Relaxed structures from a DFT study of the reaction Si-O + HCl → Si-Cl + H-O of one molecule with one Si-O bond in amorphous SiO2

They can include metastable forms, forms that only their symmetry keeps from distorting, and reference structures, such as a clean host or a free molecule. Many lattices were held, and may come from another functional. Learned potentials proposed many of the starting structures, and made any amorphous part.

A cell of the film with the gas or its products, at a minimum along the reaction's path (1 Cl, 1 H, 72 O and 36 Si atoms), relaxed in r2SCAN+rVV10:
110
Lattice="11.7281 0.0129 -0.0083 0.0129 11.4017 0.174 -0.0083 0.174 11.5722" pbc="T T T"
O 2.467 0.498 0.291
Si 3.404 1.803 0.258
Si 11.466 8.759 0.269
Si 2.353 10.287 0.28
O 3.644 5.248 0.437
O 0.785 9.943 0.521
Si 5.249 5.352 0.551
O 8.812 6.433 0.876
O 7.83 11.125 0.971
O 11.375 3.259 1.06
O 3.204 9.445 1.389
O 10.864 8.042 1.607
O 5.842 9.414 1.576
O 3.827 2.427 1.701
Si 9.365 7.485 1.976
Si 7.324 9.952 1.964
O 5.481 5.603 2.137
O 8.348 8.723 2.077
Si 4.462 9.822 2.335
O 4.374 11.405 2.515
Si 0.071 3.654 2.566
O 1.605 3.25 2.822
Si 4.495 1.496 2.851
O 11.642 5.26 2.917
O 6.077 1.755 3.085
O 8.697 1.361 3.35
O 9.478 6.674 3.376
O 7.165 10.654 3.417
O 10.814 2.842 3.514
Si 7.234 0.786 3.714
Si 4.923 5.526 3.668
O 3.838 4.346 3.835
O 4.448 9.269 3.839
H 0.552 9.42 3.855
Cl 0.344 10.686 3.934
Si 2.702 3.212 4.015
O 3.549 1.818 4.127
Si 10.809 6.04 4.067
Si 9.417 2.539 4.205
O 8.33 3.753 4.222
O 4.156 6.813 4.265
O 6.259 5.386 4.56
O 11.513 7.306 4.831
Si 4.109 8.234 5.018
O 7.034 0.785 5.309
Si 7.313 4.438 5.291
O 10.506 4.974 5.263
O 1.823 3.338 5.362
O 2.629 8.601 5.581
O 9.738 2.084 5.716
O 6.441 3.286 6.019
O 9.602 8.8 6.014
Si 10.927 7.891 6.248
O 5.109 8.312 6.297
O 8.182 5.259 6.394
Si 6.674 1.775 6.527
Si 9.775 5.258 6.702
Si 2.069 3.673 6.908
O 9.35 11.119 6.931
O 2.26 5.285 6.974
O 0.41 8.652 6.988
Si 9.377 1.274 7.066
Si 2.018 8.797 7.069
O 5.328 1.22 7.175
O 10.352 6.685 7.17
O 7.196 9.537 7.169
Si 8.812 9.635 7.157
O 3.395 2.966 7.447
O 7.911 1.756 7.574
Si 5.811 8.835 7.663
O 0.849 3.212 7.846
O 10.114 4.173 7.831
O 2.394 10.205 7.768
O 2.718 7.653 8.015
O 10.506 1.609 8.164
Si 4.38 1.986 8.228
Si 2.247 6.148 8.333
Si 11.113 3.075 8.476
O 4.877 9.877 8.505
O 9.306 9.117 8.617
O 6.142 7.604 8.689
O 3.567 0.774 8.931
O 0.727 6.238 8.875
Si 3.464 10.561 8.946
O 5.327 2.911 9.181
O 3.098 5.364 9.47
O 7.901 6.092 10.028
O 11.181 3.24 10.071
Si 6.824 7.314 10.135
Si 8.876 9.595 10.095
O 8.504 11.179 10.082
Si 0.276 6.38 10.412
O 2.903 10.043 10.381
O 10.442 6.133 10.472
O 7.61 8.685 10.589
O 7.334 2.013 10.735
Si 5.897 2.72 10.693
Si 2.639 4.787 10.93
O 2.709 3.166 10.96
O 0.572 7.861 10.967
Si 8.337 0.822 11.15
Si 9.039 5.719 11.117
O 10.14 9.438 11.069
O 4.874 1.599 11.279
O 1.153 5.318 11.265
O 5.771 6.807 11.266
Si 10.34 3.073 11.445
O 9.723 1.574 11.55
O 5.886 4.138 11.511
O 9.109 4.146 11.469

A cell of the film with the gas or its products, at a minimum along the reaction's path (1 Cl, 1 H, 72 O and 36 Si atoms), relaxed in r2SCAN+rVV10:
110
Lattice="11.7281 0.0129 -0.0083 0.0129 11.4017 0.174 -0.0083 0.174 11.5722" pbc="T T T"
Si 11.461 8.766 0.247
O 2.456 0.511 0.304
Si 3.392 1.817 0.263
Si 2.347 10.299 0.287
O 3.632 5.267 0.43
Si 5.237 5.365 0.546
O 0.781 9.945 0.519
O 8.786 6.424 0.869
O 7.826 11.128 0.968
O 11.366 3.263 1.053
O 3.207 9.456 1.387
O 10.862 8.011 1.562
O 5.847 9.404 1.582
O 3.839 2.439 1.7
Si 9.365 7.476 1.959
Si 7.331 9.949 1.961
O 5.466 5.618 2.133
O 8.36 8.725 2.067
Si 4.467 9.831 2.328
O 4.394 11.416 2.501
Si 0.072 3.651 2.559
Si 4.512 1.505 2.845
O 1.605 3.235 2.806
O 11.654 5.255 2.917
O 6.095 1.758 3.076
O 8.71 1.35 3.358
O 9.485 6.668 3.36
O 7.172 10.65 3.415
O 10.814 2.842 3.508
Si 7.243 0.782 3.712
Si 4.912 5.534 3.666
O 3.819 4.362 3.829
O 4.428 9.288 3.838
Si 2.701 3.208 4.002
Cl 0.778 10.87 3.951
O 3.572 1.829 4.124
Si 10.813 6.038 4.06
Si 9.42 2.542 4.203
O 8.323 3.747 4.21
O 4.155 6.826 4.274
H 1.538 9.925 4.393
O 6.251 5.382 4.552
O 11.512 7.295 4.833
Si 4.107 8.249 5.018
O 7.03 0.78 5.306
O 1.816 3.328 5.346
Si 7.307 4.432 5.281
O 10.497 4.97 5.254
O 2.62 8.641 5.577
O 9.738 2.097 5.718
O 6.434 3.281 6.008
O 9.598 8.81 6.005
Si 10.918 7.893 6.234
O 5.095 8.334 6.301
O 8.175 5.25 6.386
Si 6.671 1.773 6.522
Si 9.769 5.259 6.692
Si 2.065 3.665 6.891
O 9.349 11.127 6.924
O 2.253 5.278 6.958
O 0.401 8.657 6.98
Si 9.376 1.282 7.064
Si 2.006 8.797 7.08
O 5.329 1.217 7.177
O 10.334 6.691 7.159
O 7.192 9.549 7.165
Si 8.809 9.643 7.151
O 3.397 2.968 7.425
O 7.908 1.76 7.569
Si 5.806 8.852 7.666
O 0.849 3.205 7.835
O 10.118 4.18 7.826
O 2.384 10.202 7.78
O 2.71 7.641 7.998
O 10.501 1.613 8.166
Si 4.376 1.992 8.219
Si 2.234 6.135 8.319
Si 11.114 3.079 8.469
O 4.872 9.891 8.508
O 9.301 9.127 8.612
O 6.134 7.618 8.686
O 3.553 0.786 8.922
O 0.712 6.226 8.856
Si 3.457 10.573 8.951
O 5.319 2.922 9.173
O 3.082 5.359 9.462
O 7.888 6.095 10.016
O 11.187 3.246 10.065
Si 6.819 7.321 10.131
Si 8.869 9.607 10.089
O 8.48 11.188 10.073
Si 0.261 6.395 10.392
O 2.902 10.06 10.388
O 10.429 6.151 10.467
O 7.609 8.689 10.585
O 7.318 2.02 10.74
Si 5.882 2.73 10.688
Si 2.622 4.801 10.931
O 0.559 7.89 10.909
O 2.684 3.18 10.977
Si 8.324 0.828 11.144
Si 9.027 5.722 11.105
O 10.135 9.473 11.063
O 4.853 1.612 11.265
O 1.14 5.347 11.262
O 5.763 6.818 11.261
Si 10.337 3.077 11.434
O 9.105 4.148 11.448
O 9.715 1.579 11.534
O 5.87 4.149 11.506

A cell of the film with the gas or its products, at a minimum along the reaction's path (1 Cl, 1 H, 72 O and 36 Si atoms), relaxed in r2SCAN+rVV10:
110
Lattice="11.7281 0.0129 -0.0083 0.0129 11.4017 0.174 -0.0083 0.174 11.5722" pbc="T T T"
O 5.734 4.041 0.086
Si 11.396 8.871 0.197
Si 2.301 10.396 0.344
O 2.355 0.597 0.446
Si 3.284 1.906 0.359
O 3.481 5.356 0.561
Si 5.09 5.452 0.649
O 0.748 9.992 0.561
O 11.566 2.803 0.774
O 8.76 6.404 1.034
O 7.789 11.133 1.087
O 3.174 9.504 1.397
O 10.858 8.028 1.474
O 5.808 9.397 1.672
O 3.814 2.449 1.797
Si 9.407 7.513 2.027
Si 7.293 9.935 2.071
O 5.363 5.769 2.21
O 8.366 8.735 2.202
Si 0.032 3.355 2.276
O 11.214 4.893 2.259
Si 4.411 9.811 2.404
O 4.318 11.391 2.639
O 1.551 3.316 2.82
Si 4.415 1.49 2.962
O 10.832 2.49 3.236
O 8.604 1.244 3.267
O 5.986 1.729 3.267
O 9.803 6.773 3.421
H 0.998 7.34 3.473
O 7.056 10.604 3.536
Si 11.102 5.791 3.597
Si 7.173 0.744 3.806
Si 4.936 5.54 3.765
O 3.842 4.355 3.859
O 0.788 6.504 3.905
O 4.309 9.178 3.875
Si 9.462 2.383 4.035
Si 2.64 3.282 4.028
O 8.456 3.667 4.066
O 3.413 1.842 4.185
Cl 11.375 9.287 4.349
O 6.367 5.307 4.477
O 4.239 6.762 4.555
O 10.828 4.772 4.838
Si 7.529 4.446 5.157
Si 4.071 8.24 5.163
O 7.147 0.812 5.412
O 1.813 3.488 5.399
O 9.82 1.927 5.538
O 2.582 8.586 5.726
O 8.538 5.362 6.048
O 6.736 3.371 6.073
Si 10.901 8.328 6.101
Si 10.155 5.301 6.221
O 9.343 8.714 6.282
O 10.865 6.743 6.356
O 5.076 8.465 6.425
Si 6.888 1.864 6.613
Si 2.229 3.813 6.914
Si 9.575 1.274 6.99
O 2.365 5.428 7.028
O 0.326 8.862 7.114
O 9.478 11.086 7.105
Si 1.947 8.905 7.189
O 5.559 1.362 7.332
O 3.621 3.116 7.287
Si 8.713 9.703 7.373
O 7.105 9.764 7.357
O 10.485 4.326 7.454
O 8.175 1.833 7.599
Si 5.76 8.967 7.809
O 2.383 10.337 7.796
O 10.805 1.712 7.919
O 1.136 3.308 7.989
Si 4.475 2.14 8.228
O 2.567 7.778 8.201
Si 11.292 3.206 8.3
Si 2.157 6.233 8.405
O 4.82 9.984 8.654
O 3.558 0.955 8.848
O 0.592 6.22 8.848
O 6.15 7.721 8.803
O 9.164 9.108 8.809
Si 3.42 10.74 8.983
O 5.298 3.081 9.275
O 2.975 5.461 9.58
O 11.01 3.373 9.868
O 8.176 11.172 10.147
O 7.76 6.046 10.232
Si 6.746 7.33 10.271
Si 8.722 9.643 10.258
Si 0.124 6.483 10.37
O 2.831 10.275 10.418
O 10.288 6.264 10.488
Si 5.769 2.821 10.808
O 0.417 8.026 10.761
O 7.566 8.645 10.825
O 7.184 2.078 10.935
Si 2.483 4.907 11.036
O 2.556 3.288 11.121
Si 8.173 0.836 11.208
O 10.044 9.699 11.169
O 9.629 1.538 11.341
O 4.702 1.687 11.278
Si 10.335 2.996 11.284
O 0.991 5.472 11.306
Si 8.985 5.717 11.251
O 5.594 6.875 11.315
O 9.211 4.149 11.587

A cell of the film after the reaction (1 Cl, 1 H, 72 O and 36 Si atoms), relaxed in r2SCAN+rVV10:
110
Lattice="11.7281 0.0129 -0.0083 0.0129 11.4017 0.174 -0.0083 0.174 11.5722" pbc="T T T"
O 5.741 4.039 0.085
Si 11.399 8.867 0.201
Si 2.302 10.392 0.342
O 2.358 0.593 0.439
Si 3.288 1.902 0.354
O 3.485 5.35 0.555
Si 5.093 5.449 0.646
O 0.748 9.991 0.562
O 11.57 2.803 0.778
O 8.76 6.404 1.038
O 7.794 11.133 1.087
O 3.176 9.503 1.397
O 10.858 8.028 1.48
O 5.81 9.397 1.671
O 3.81 2.448 1.793
Si 9.407 7.513 2.031
Si 7.295 9.935 2.071
O 5.363 5.769 2.206
O 8.367 8.735 2.203
Si 0.035 3.355 2.28
O 11.214 4.892 2.265
Si 4.412 9.811 2.403
O 4.317 11.391 2.637
O 1.554 3.318 2.822
Si 4.417 1.491 2.957
O 10.836 2.49 3.241
O 8.609 1.246 3.268
O 5.99 1.731 3.254
O 9.802 6.774 3.426
H 0.969 7.368 3.507
O 7.057 10.607 3.535
Si 11.102 5.792 3.602
Si 7.174 0.747 3.8
Si 4.937 5.542 3.762
O 3.847 4.354 3.858
O 0.786 6.509 3.906
O 4.314 9.18 3.875
Si 9.463 2.386 4.037
Si 2.645 3.282 4.028
O 8.455 3.669 4.065
O 3.42 1.843 4.184
Cl 11.377 9.289 4.346
O 6.37 5.315 4.473
O 4.235 6.762 4.55
O 10.828 4.773 4.843
Si 7.527 4.45 5.154
Si 4.07 8.24 5.161
O 7.141 0.818 5.407
O 1.817 3.483 5.399
O 9.818 1.935 5.544
O 2.581 8.587 5.723
O 8.536 5.364 6.049
O 6.728 3.376 6.067
Si 10.9 8.33 6.101
Si 10.152 5.303 6.225
O 9.343 8.72 6.277
O 10.863 6.745 6.359
O 5.073 8.461 6.425
Si 6.878 1.868 6.607
Si 2.224 3.812 6.915
Si 9.564 1.279 6.994
O 2.354 5.427 7.026
O 0.326 8.865 7.111
O 9.469 11.091 7.102
Si 1.947 8.906 7.185
O 5.548 1.364 7.322
O 3.614 3.119 7.3
Si 8.71 9.705 7.37
O 7.103 9.76 7.352
O 10.478 4.33 7.461
O 8.162 1.837 7.597
Si 5.76 8.963 7.807
O 2.385 10.336 7.795
O 10.789 1.715 7.93
O 1.126 3.303 7.984
Si 4.472 2.139 8.231
O 2.567 7.777 8.196
Si 11.285 3.207 8.304
Si 2.154 6.233 8.403
O 4.82 9.98 8.653
O 6.152 7.716 8.8
O 9.164 9.109 8.804
O 3.561 0.951 8.855
O 0.591 6.222 8.851
Si 3.422 10.735 8.984
O 5.303 3.076 9.275
O 2.974 5.459 9.574
O 11.012 3.378 9.873
O 8.183 11.172 10.147
O 7.765 6.046 10.233
Si 6.748 7.328 10.268
Si 8.725 9.641 10.255
Si 0.128 6.479 10.376
O 2.83 10.266 10.417
O 10.291 6.264 10.497
Si 5.775 2.818 10.808
O 0.426 8.019 10.771
O 7.567 8.644 10.821
O 7.191 2.077 10.933
Si 2.487 4.902 11.031
O 2.563 3.282 11.11
Si 8.179 0.835 11.208
O 10.047 9.69 11.165
O 9.634 1.537 11.344
O 4.71 1.684 11.282
Si 10.339 2.997 11.289
O 0.994 5.463 11.305
Si 8.987 5.717 11.256
O 5.595 6.873 11.311
O 9.213 4.148 11.594

A cell of the film with the gas or its products, at a minimum along the reaction's path (1 Cl, 1 H, 72 O and 36 Si atoms), relaxed in r2SCAN+rVV10:
110
Lattice="11.3752 -0.1831 0.0838 -0.1831 11.777 0.3769 0.0838 0.3769 11.9592" pbc="T T T"
O 2.416 0.221 0.28
Si 6.531 1.895 0.285
Si 2.924 10.541 0.502
Si 1.796 1.652 0.719
O 10.842 10.868 0.684
O 7.74 2.439 1.185
O 5.247 1.696 1.25
Si 3.915 5.655 1.343
O 0.362 1.691 1.457
O 4.537 4.198 1.628
Si 9.626 5.712 1.746
O 2.781 2.304 1.815
O 4.989 6.685 1.946
O 3.467 10.02 1.913
O 2.457 5.839 1.999
O 9.059 9.687 2.005
Si 4.309 2.687 2.131
O 11.201 5.573 2.085
Si 10.537 10.308 2.182
O 8.813 4.469 2.379
O 9.056 7.058 2.382
O 6.803 8.452 2.493
Si 8.311 2.955 2.595
O 0.203 9.35 2.577
Si 8.392 8.448 2.769
Si 10.947 1.263 2.92
O 9.521 1.967 2.93
Si 1.145 5.876 2.93
Si 5.632 7.531 3.13
O 10.574 11.435 3.352
Si 3.691 9.81 3.479
O 4.638 2.583 3.715
O 7.229 2.846 3.795
O 1.117 7.245 3.8
O 4.504 8.456 3.794
O 1.199 4.596 3.929
Si 0.887 8.839 3.963
O 4.572 11.047 4.031
O 0.361 2.072 4.109
O 2.263 9.659 4.209
O 6.255 6.597 4.294
O 8.728 8.672 4.324
Si 5.934 2.415 4.683
Si 0.34 3.543 4.793
O 10.21 3.956 5.017
O 7.055 10.526 5.055
O 5.973 0.901 5.247
O -0.027 9.163 5.236
O 8.574 6.042 5.349
Si 5.573 11.121 5.304
Si 8.02 9.358 5.592
Si 7.098 6.657 5.674
Cl 3.519 5.628 5.825
O 5.883 3.305 6.03
Si 9.405 4.863 6.084
H 2.354 5.254 6.213
O 0.946 3.396 6.291
O 7.174 8.156 6.285
O 4.95 10.169 6.455
O 9.182 9.889 6.566
Si 10.73 9.43 6.732
O 6.427 5.74 6.813
O 8.334 3.924 6.852
Si 6.74 4.17 7.086
O 10.465 5.535 7.098
O 2.699 11.143 7.166
O 0.102 10.886 7.281
O 2.922 8.525 7.413
Si 3.729 9.943 7.471
Si 0.632 2.623 7.667
O 10.819 8.151 7.71
O 1.539 1.304 7.795
O 10.442 1.94 7.876
Si 1.388 11.482 8.048
O 1.303 6.515 8.067
Si 11.067 6.615 8.135
O 6.435 3.879 8.634
Si 2.497 7.482 8.597
O 0.916 3.602 8.927
O 4.284 10.037 8.964
O 3.826 6.745 9.152
Si 9.944 1.299 9.283
O 8.36 0.989 9.375
O 10.299 6.467 9.547
O 1.58 10.793 9.499
O 1.804 8.218 9.873
O 10.549 11.69 9.969
Si 6.839 4.501 10.079
O 6.458 10.731 10.124
O 8.453 4.714 10.217
O 6.091 5.928 10.293
Si 5.054 9.982 10.355
O 10.458 2.247 10.496
Si 0.373 3.425 10.456
Si 4.774 6.858 10.472
Si 1.225 9.569 10.498
Si 9.793 5.494 10.729
O 5.209 8.41 10.752
Si 7.499 11.723 10.826
O 10.991 9.327 10.855
O 6.312 3.397 11.13
O 11.099 4.596 11.103
Si 10.257 10.724 11.244
O 1.624 2.917 11.344
O 8.653 10.734 11.398
O 4.259 10.882 11.441
O 6.992 0.84 11.601
O 3.901 6.312 11.719
O 1.933 9.842 11.918
O 9.447 6.238 12.114

A cell of the film after the reaction (1 Cl, 1 H, 72 O and 36 Si atoms), relaxed in r2SCAN+rVV10:
110
Lattice="11.3752 -0.1831 0.0838 -0.1831 11.777 0.3769 0.0838 0.3769 11.9592" pbc="T T T"
Si 6.526 1.812 0.254
Si 2.896 10.678 0.467
Si 1.705 1.661 0.625
O 11.056 10.664 0.723
O 7.567 2.706 1.095
O 5.254 1.504 1.22
O 4.403 3.978 1.201
Si 3.998 5.528 1.325
O 0.292 1.622 1.417
Si 9.837 5.618 1.662
O 0.078 5.7 1.694
O 2.749 2.098 1.782
Si 4.276 2.567 1.969
O 5.269 6.216 2.04
O 9.224 9.485 2.026
O 3.013 10.546 2.07
O 2.661 5.743 2.186
Si 10.671 10.163 2.221
O 9.219 4.282 2.305
O 7.043 8.109 2.348
Si 8.333 2.962 2.483
O 9.391 6.887 2.519
O 9.292 1.689 2.722
O 0.359 9.264 2.67
Si 10.81 1.171 2.847
Si 8.583 8.233 2.792
O 4.511 8.571 2.812
Si 1.207 5.755 2.862
Si 5.677 7.483 2.929
O 10.609 11.335 3.343
Si 3.657 9.817 3.354
O 4.674 2.731 3.537
O 7.286 3.15 3.707
O 1.091 4.462 3.827
O 1.044 7.056 3.8
Si 0.981 8.648 4.034
O 0.053 2.078 4.077
O 4.596 10.812 4.209
O 2.45 9.279 4.281
O 8.767 8.528 4.357
Si 5.986 2.573 4.492
O 5.88 7.037 4.465
O 6.219 1.013 4.78
Si 0.149 3.551 4.754
O 7.148 10.45 4.935
O 10.07 4.071 5.005
O 8.199 5.979 5.173
O 0.082 9.005 5.312
Si 5.764 11.22 5.25
Si 8.097 9.321 5.58
Si 6.867 6.768 5.707
O 5.795 3.332 5.917
Si 9.168 4.968 5.998
O 0.765 3.413 6.244
O 7.254 8.189 6.401
O 9.283 9.927 6.482
Cl 2.431 6.617 6.599
Si 10.802 9.415 6.74
O 6.171 5.795 6.787
O 5.399 10.805 6.764
O 8.169 4.015 6.852
Si 6.562 4.231 7.037
O 10.115 5.812 6.994
O 2.858 11.104 7.117
O 0.243 10.876 7.19
O 3.973 8.717 7.54
O 1.624 1.343 7.59
Si 0.606 2.582 7.603
Si 4.162 10.313 7.652
O 10.785 8.241 7.848
O 10.458 1.833 7.904
Si 1.523 11.515 7.93
Si 10.623 6.693 8.257
Si 3.024 7.622 8.273
H 0.87 5.363 8.522
O 6.226 3.931 8.579
O 0.656 6.293 8.701
O 0.901 3.558 8.885
O 3.906 6.617 9.175
O 4.384 10.613 9.214
Si 10.012 1.222 9.339
O 2.047 8.411 9.329
O 8.451 0.84 9.444
O 1.68 10.959 9.43
O 9.572 6.589 9.492
O 10.709 11.684 10.048
Si 6.651 4.37 10.086
O 8.256 4.519 10.312
Si 1.459 9.593 10.26
Si 0.285 3.511 10.416
O 6.631 10.595 10.392
O 10.453 2.245 10.517
O 6.002 5.815 10.485
Si 4.763 6.87 10.526
Si 5.126 10.085 10.54
O 5.145 8.456 10.636
Si 9.498 5.498 10.685
O 11.243 9.266 10.722
O 10.911 4.704 10.84
O 6.144 3.11 10.97
Si 7.697 11.611 10.984
Si 10.484 10.613 11.248
O 1.5 3.143 11.417
O 8.887 10.618 11.462
O 2.197 9.818 11.693
O 2.404 0.713 11.846
O 7.273 0.78 11.772
O 3.854 6.527 11.817
O 4.47 10.896 11.79
O 9.34 6.209 12.126

A cell of the film after the reaction (1 Cl, 1 H, 72 O and 36 Si atoms), relaxed in r2SCAN+rVV10:
110
Lattice="11.5768 0.2785 -0.1733 0.2785 11.6497 -0.3982 -0.1733 -0.3982 12.0152" pbc="T T T"
O 2.862 7.287 -0.075
Si 5.245 3.424 0.001
O 5.148 8.765 0.012
Si 1.273 6.944 0.064
O 0.278 8.243 0.141
Si 11.096 0.393 0.363
Si 0.317 3.017 0.705
O 4.105 4.332 0.747
Si 3.801 8.296 0.793
O 2.871 9.636 0.9
O 10.814 10.823 0.863
O 11.34 1.848 1.012
O 9.352 8.514 0.991
Si 10.838 9.215 1.036
O 6.157 2.73 1.135
O 10.92 4.432 1.119
O 1.811 3.138 1.3
H 5.548 11.65 1.281
O 1.169 6.265 1.509
Si 3.157 3.74 1.945
O 7.041 7.498 2.058
O 9.314 6.149 2.194
O 4.347 7.646 2.175
Si 8.652 7.62 2.18
O 5.742 0.459 2.388
Si 5.569 2.062 2.496
Si 10.432 5.04 2.524
O 4.017 2.56 2.646
O 11.311 9.015 2.581
O 2.741 4.871 3.034
Si 1.507 5.929 3.039
Si 5.753 7.869 2.988
O 5.844 9.449 3.33
O 9.847 3.836 3.389
Cl 3.466 11.352 3.352
O 0.103 5.324 3.58
O 8.985 8.34 3.606
O 6.402 2.61 3.747
O 1.869 7.219 3.924
Si 10.36 9.145 3.901
Si 5.094 10.534 4.249
O 9.974 10.675 4.201
O 5.776 6.989 4.337
O 9.371 1.678 4.624
Si 9.519 3.276 4.841
O 5.847 0.008 5.133
O 11.22 8.43 5.064
Si 6.574 3.354 5.161
Si 1.251 7.94 5.239
O 8.086 3.909 5.267
O 5.539 4.576 5.352
O 1.908 9.404 5.384
Si 9.488 0.332 5.502
O 4.511 9.775 5.564
Si 5.635 6.157 5.714
O 10.62 3.674 5.988
O 6.381 2.269 6.34
Si 3.084 10.049 6.274
O 8.133 0.213 6.399
O 10.793 0.504 6.435
Si 6.573 0.671 6.402
O 4.285 6.63 6.477
O 1.615 6.994 6.481
O 6.942 6.358 6.663
O 2.569 -0.021 6.882
Si 2.873 6.347 7.235
O 2.619 4.766 7.346
Si 10.311 3.908 7.585
O 9.145 5.003 7.584
O 3.065 9.368 7.719
O 5.87 0.195 7.775
Si 10.899 1.085 7.936
O 3.232 2.307 7.854
Si 7.929 5.989 7.897
Si 2.41 0.955 8.149
O 9.949 2.402 8.131
O 0.843 1.255 8.404
O 8.559 7.378 8.45
O 7.154 9.629 8.358
Si 3.207 3.786 8.483
O 10.713 11.505 8.465
O 11.48 4.454 8.569
O 2.889 6.992 8.732
Si 6.772 11.168 8.693
O 4.685 4.3 8.861
O 7.115 5.214 9.05
Si 3.297 8.529 9.053
Si 8.097 8.673 9.276
O 4.866 8.569 9.422
O 7.879 0.24 9.522
O 3.007 0.287 9.49
Si 9.561 11.207 9.545
O 9.355 9.594 9.739
O 2.271 3.814 9.802
Si 5.78 4.912 9.871
O 5.726 11.318 9.909
Si 0.716 4.1 10.147
O 2.453 9.17 10.265
O 5.314 6.277 10.575
O 7.204 8.198 10.555
Si 4.054 0.379 10.705
Si 5.633 7.851 10.652
O 0.621 5.53 10.922
O 4.303 1.905 11.131
O 0.188 2.892 11.111
O 6.045 3.863 11.06
O 9.772 0.252 11.292
O 3.681 11.203 11.539
Si 2.451 10.134 11.573
O 1.049 10.901 11.552

A cell of the film with the gas or its products, at a minimum along the reaction's path (1 Cl, 1 H, 72 O and 36 Si atoms), relaxed in r2SCAN+rVV10:
110
Lattice="11.3752 -0.1831 0.0838 -0.1831 11.777 0.3769 0.0838 0.3769 11.9592" pbc="T T T"
O 2.714 0.357 0.235
Si 6.609 1.769 0.378
Si 3.023 10.585 0.522
Si 1.967 1.651 0.871
O 10.88 10.959 0.87
Si 3.83 5.663 1.148
O 7.92 2.128 1.236
O 5.377 1.759 1.418
O 4.66 7.022 1.425
O 4.739 4.389 1.587
Si 9.671 5.629 1.724
O 2.967 2.551 1.759
O 7.096 8.173 1.756
O 2.433 5.655 1.944
O 0.842 1.295 1.955
O 11.195 5.206 2.05
O 3.381 10.076 1.991
Si 4.484 2.892 2.157
O 8.601 4.49 2.217
O 9.302 9.543 2.171
Si 10.642 10.394 2.385
Si 8.446 2.899 2.545
Si 5.796 7.482 2.462
O 9.355 6.956 2.557
Si 8.458 8.283 2.638
O 9.913 2.293 2.731
O 0.498 9.643 2.774
H 7.065 5.649 2.926
Si 1.126 5.704 2.881
Si 11.066 1.262 3.14
O 6.344 6.195 3.276
O 5.097 8.585 3.412
Si 3.914 9.685 3.442
O 10.337 11.507 3.549
O 1.002 7.159 3.573
O 4.836 2.865 3.745
O 7.46 2.696 3.824
O 1.245 4.547 4.024
Si 1.092 8.721 3.976
O 4.561 11.003 4.121
O 8.127 8.464 4.188
O 2.634 9.127 4.265
O 0.235 2.099 4.441
Si 6.094 2.492 4.714
Si 0.244 3.657 4.937
O 10.167 4.232 4.927
O 7.035 10.575 5.194
O 5.917 0.978 5.261
O 0.221 8.987 5.302
O 8.068 5.916 5.355
Si 5.552 11.171 5.391
Si 7.9 9.27 5.548
Cl 4.847 6.579 5.617
Si 9.272 5.023 6.025
O 6.141 3.413 6.057
Si 6.808 6.626 6.173
O 9.275 9.772 6.2
O 0.672 3.595 6.497
O 7.19 8.164 6.518
Si 10.789 9.451 6.625
O 4.956 10.234 6.569
O 10.237 5.977 6.899
O 8.557 3.902 6.963
O 0.062 11.013 7.066
O 2.688 11.201 7.143
Si 6.971 4.057 7.296
O 6.72 5.667 7.476
O 2.879 8.601 7.462
Si 3.699 10.008 7.54
O 1.474 1.357 7.697
Si 0.513 2.641 7.784
O 10.803 8.387 7.841
Si 1.321 11.537 7.933
O 10.354 1.899 8.042
O 1.164 6.619 8.006
Si 10.946 6.796 8.092
Si 2.394 7.512 8.577
O 6.629 3.516 8.77
O 3.691 6.64 9.001
O 4.231 10.132 9.05
O 0.874 3.47 9.128
O 1.432 10.767 9.351
O 8.308 0.847 9.484
Si 9.862 1.284 9.454
O 10.208 6.511 9.497
O 1.793 8.242 9.912
Si 6.847 4.374 10.146
O 5.921 5.703 10.212
O 6.543 10.481 10.214
O 10.57 11.758 10.198
O 8.411 4.788 10.304
Si 4.632 6.676 10.326
Si 5.071 9.833 10.38
Si 1.204 9.63 10.475
Si 0.233 3.409 10.623
O 5.111 8.219 10.601
O 10.251 2.317 10.65
Si 9.759 5.582 10.732
Si 7.475 11.57 10.94
O 11.008 9.372 11.006
O 11.047 4.67 11.115
O 6.419 3.331 11.289
O 3.685 6.084 11.511
Si 10.287 10.762 11.452
O 1.357 2.886 11.648
O 4.415 10.701 11.576
O 8.681 10.717 11.614
O 6.871 0.695 11.654
O 1.962 10.032 11.839
O 9.483 6.363 12.124
